Relaxed point defects in Hf5Ge4 (Pnma)

Each is one defect in a periodic cell, named by the atoms that it adds and removes. Nearby atoms may have rearranged, and its site needn't be the most stable one. Unless it was free, the lattice is the bulk crystal's, which may come from another functional.

One interstitial Be atom (BeGe32Hf40), relaxed in r2SCAN with the lattice free:
73
Lattice="-7.0499 -0.0591 7.0819 -6.9032 13.3841 0.0325 -13.853 26.7102 -14.1451" pbc="T T T"
Hf -17.175 32.154 -12.884
Be -14.961 26.655 -12.219
Ge -21.275 36.754 -11.415
Ge -18.708 33.98 -10.816
Hf -15.965 30.122 -10.579
Ge -15.888 27.315 -10.366
Ge -23.144 36.69 -9.558
Hf -14.078 25.427 -9.459
Hf -18.29 28.335 -9.449
Hf -18.312 31.761 -9.4
Hf -20.965 34.674 -9.343
Hf -17.587 25.377 -8.347
Hf -14.736 28.4 -8.202
Hf -21.827 31.734 -8.22
Ge -12.734 23.378 -8.103
Ge -16.872 30.073 -7.848
Ge -12.509 19.487 -7.299
Ge -19.311 27.324 -7.21
Hf -15.261 23.385 -7.091
Hf -19.477 30.087 -7.011
Ge -15.357 26.175 -6.859
Ge -22.244 33.956 -6.815
Ge -17.9 23.409 -6.249
Ge -22.043 30.087 -6.01
Hf -12.935 21.681 -5.882
Hf -20.097 25.126 -5.938
Hf -10.226 18.81 -5.82
Hf -17.122 28.096 -5.744
Hf -13.768 18.753 -4.749
Hf -16.473 21.68 -4.733
Hf -16.422 25.106 -4.662
Hf -20.437 28.301 -4.643
Ge -11.549 16.805 -4.519
Ge -14.336 23.378 -4.343
Ge -18.819 26.179 -3.766
Ge -11.792 20.62 -3.739
Hf -9.031 16.728 -3.496
Hf -18.795 23.37 -3.534
Ge -8.939 13.947 -3.264
Ge -16.041 19.473 -3.297
Ge -13.472 16.75 -2.634
Ge -16.227 23.327 -2.519
Hf -7.194 11.989 -2.329
Hf -11.363 15.006 -2.336
Hf -11.343 18.438 -2.282
Hf -14.047 21.341 -2.261
Hf -10.788 11.934 -1.301
Hf -17.581 21.278 -1.224
Hf -14.941 18.393 -1.145
Ge -5.77 10.032 -1.003
Hf -7.787 14.975 -1.018
Ge -9.926 16.716 -0.753
Ge -5.613 6.139 -0.208
Ge -12.477 13.912 -0.18
Hf -8.357 9.948 -0.035
Ge -8.618 12.645 0.018
Hf -12.57 16.708 0.066
Ge -15.293 20.588 0.276
Ge -10.99 9.931 0.782
Ge -15.129 16.714 1.057
Hf -5.977 8.362 1.204
Hf -13.085 11.681 1.162
Hf -10.208 14.704 1.283
Hf -6.846 5.389 2.318
Hf -13.771 14.672 2.34
Hf -9.521 8.291 2.377
Hf -9.664 11.63 2.396
Ge -4.686 3.376 2.536
Ge -11.983 12.781 3.359
Hf -11.864 9.964 3.561
Ge -9.092 6.092 3.789
Ge -6.573 3.297 4.393
Hf -10.665 7.94 5.866
